Relaxed structures from a DFT study of these cases:
- bis(cyclopentadienyl)dimethylhafnium adsorbed on bare Cu(111)
- the reaction HfCp2Me2 → HfC11H13* + CH3* (HfCp2Me2 = bis(cyclopentadienyl)dimethylhafnium) on bare Cu(111)
- the reaction HfCp2Me2 → Hf(C5H5)2Me* + Me* (HfCp2Me2 = bis(cyclopentadienyl)dimethylhafnium) on bare Cu(111)
- the reaction HfCp2Me2 → Hf(C5H5)Me2* + C5H5* (HfCp2Me2 = bis(cyclopentadienyl)dimethylhafnium) on bare Cu(111)
- the reaction HfCp2Me2 → C12H15Hf* + H* (by C-H scission; HfCp2Me2 = bis(cyclopentadienyl)dimethylhafnium) on bare Cu(111)

They can include metastable forms and reference structures, such as a clean host or a free molecule. Learned potentials proposed many of the starting structures, and made any amorphous part.

A slab (C12Cu64H16Hf), relaxed in r2SCAN+rVV10 with the first 32 atoms held:
93
Lattice="10.07 0 0 -5.035 8.7209 0 0 0 27.5" pbc="T T F"
Cu 0 1.454 6
Cu 2.518 1.454 6
Cu 5.035 1.454 6
Cu 7.552 1.454 6
Cu -1.259 3.634 6
Cu 1.259 3.634 6
Cu 3.776 3.634 6
Cu 6.294 3.634 6
Cu -2.518 5.814 6
Cu 0 5.814 6
Cu 2.518 5.814 6
Cu 5.035 5.814 6
Cu -3.776 7.994 6
Cu -1.259 7.994 6
Cu 1.259 7.994 6
Cu 3.776 7.994 6
Cu 1.259 0.727 8.056
Cu 3.776 0.727 8.056
Cu 6.294 0.727 8.056
Cu 8.811 0.727 8.056
Cu 0 2.907 8.056
Cu 2.518 2.907 8.056
Cu 5.035 2.907 8.056
Cu 7.552 2.907 8.056
Cu -1.259 5.087 8.056
Cu 1.259 5.087 8.056
Cu 3.776 5.087 8.056
Cu 6.294 5.087 8.056
Cu -2.518 7.267 8.056
Cu 0 7.267 8.056
Cu 2.518 7.267 8.056
Cu 5.035 7.267 8.056
Cu 7.542 0 10.091
Cu 1.25 2.187 10.071
Cu 3.771 2.188 10.079
Cu 6.301 2.181 10.112
Cu 8.787 2.186 10.116
Cu -2.528 4.378 10.105
Cu -0.012 4.373 10.101
Cu 2.513 4.368 10.082
Cu 5.028 4.368 10.093
Cu -3.771 6.534 10.11
Cu -1.27 6.539 10.103
Cu 1.242 6.554 10.13
Cu 3.77 6.558 10.122
Cu -2.519 8.716 10.096
Cu 0.001 8.712 10.126
Cu 5.015 8.712 10.109
Cu 0.025 1.473 12.083
Cu 2.507 1.47 12.095
Cu 4.997 1.484 12.099
Cu 1.255 3.64 12.106
Cu 3.765 3.64 12.128
Cu 6.283 3.648 12.131
Cu -1.284 3.658 12.128
Cu 2.507 5.781 12.114
Cu 5.037 5.821 12.139
Cu -3.788 7.989 12.119
Cu 7.532 1.435 12.184
Cu -2.505 5.83 12.241
Cu -0.025 5.823 12.194
Cu -1.268 7.975 12.156
Cu 1.262 8 12.203
Cu 3.752 8.009 12.197
C 2.52 8.71 13.892
H -1.063 2.958 14.104
H 3.788 0.209 14.226
H 7.545 1 14.323
H 1.641 8.192 14.307
H 3.398 8.201 14.32
H -3.899 8.626 14.502
H 5.559 4.317 14.698
H 5.05 6 14.834
H 0.794 4.716 14.906
C -1.121 3.575 14.995
Hf -2.197 5.905 15.096
C -1.75 8.436 15.05
C -3.146 8.298 15.209
C 5.723 5.245 15.259
C -0.115 4.474 15.44
H 7.031 2.938 15.914
C 7.935 3.522 15.967
C -1.119 7.881 16.182
H 5.395 5.058 16.29
H -0.054 7.853 16.358
C -3.384 7.683 16.457
C -0.501 4.946 16.706
H 5.72 7.445 16.87
C -1.764 4.386 17.023
C -2.136 7.43 17.063
H 0.059 5.633 17.32
H -2.335 4.563 17.922
H -1.984 6.99 18.035

A slab (C12Cu64H16Hf), relaxed in r2SCAN+rVV10 with the first 32 atoms held:
93
Lattice="10.07 0 0 -5.035 8.7209 0 0 0 27.5" pbc="T T F"
Cu 0 1.454 6
Cu 2.518 1.454 6
Cu 5.035 1.454 6
Cu 7.552 1.454 6
Cu -1.259 3.634 6
Cu 1.259 3.634 6
Cu 3.776 3.634 6
Cu 6.294 3.634 6
Cu -2.518 5.814 6
Cu 0 5.814 6
Cu 2.518 5.814 6
Cu 5.035 5.814 6
Cu -3.776 7.994 6
Cu -1.259 7.994 6
Cu 1.259 7.994 6
Cu 3.776 7.994 6
Cu 1.259 0.727 8.056
Cu 3.776 0.727 8.056
Cu 6.294 0.727 8.056
Cu 8.811 0.727 8.056
Cu 0 2.907 8.056
Cu 2.518 2.907 8.056
Cu 5.035 2.907 8.056
Cu 7.552 2.907 8.056
Cu -1.259 5.087 8.056
Cu 1.259 5.087 8.056
Cu 3.776 5.087 8.056
Cu 6.294 5.087 8.056
Cu -2.518 7.267 8.056
Cu 0 7.267 8.056
Cu 2.518 7.267 8.056
Cu 5.035 7.267 8.056
Cu 5.026 0.001 10.111
Cu 7.539 0.003 10.097
Cu 10.063 0.001 10.079
Cu 1.251 2.188 10.073
Cu 3.795 2.174 10.121
Cu 6.287 2.19 10.105
Cu 8.779 2.184 10.131
Cu -2.521 4.371 10.102
Cu -0.009 4.37 10.102
Cu 2.511 4.367 10.082
Cu 5.028 4.365 10.098
Cu -3.768 6.531 10.11
Cu -1.266 6.536 10.099
Cu 3.77 6.538 10.093
Cu 1.24 6.564 10.145
Cu -2.521 8.719 10.094
Cu 0 1.451 12.093
Cu 2.503 1.466 12.101
Cu 1.262 3.637 12.097
Cu 3.762 3.643 12.127
Cu -1.279 3.661 12.15
Cu 6.289 3.687 12.121
Cu 2.51 5.815 12.128
Cu 5.028 5.824 12.142
Cu -3.799 7.991 12.107
Cu -1.297 7.963 12.121
Cu 3.788 7.983 12.099
Cu 7.53 1.448 12.182
Cu 5.033 1.462 12.193
Cu -0.027 5.821 12.196
Cu 1.246 8.004 12.209
Cu -2.504 5.82 12.252
C 6.287 0.758 13.882
H -0.831 2.809 14.148
H 3.327 0.081 14.207
H 7.188 1.236 14.294
H 5.431 1.293 14.323
H 1.235 8.461 14.303
H -4.26 8.07 14.575
H 5.876 3.781 14.687
H 0.932 4.754 14.708
H 5.126 5.37 14.85
C -0.857 3.456 15.019
Hf -2.136 5.679 15.109
C -2.092 8.246 15.054
C 0.097 4.462 15.33
C 5.902 4.715 15.265
C -3.441 7.886 15.258
H 7.459 2.695 16.149
C -1.769 3.365 16.085
C -1.341 7.807 16.164
H 5.604 4.461 16.29
H -0.281 7.955 16.304
C -3.534 7.247 16.515
C -0.225 4.977 16.597
H 5.635 6.858 16.96
C -1.394 4.317 17.058
H 0.318 5.747 17.122
C -2.243 7.206 17.08
H -1.894 4.481 18
H -1.987 6.808 18.048
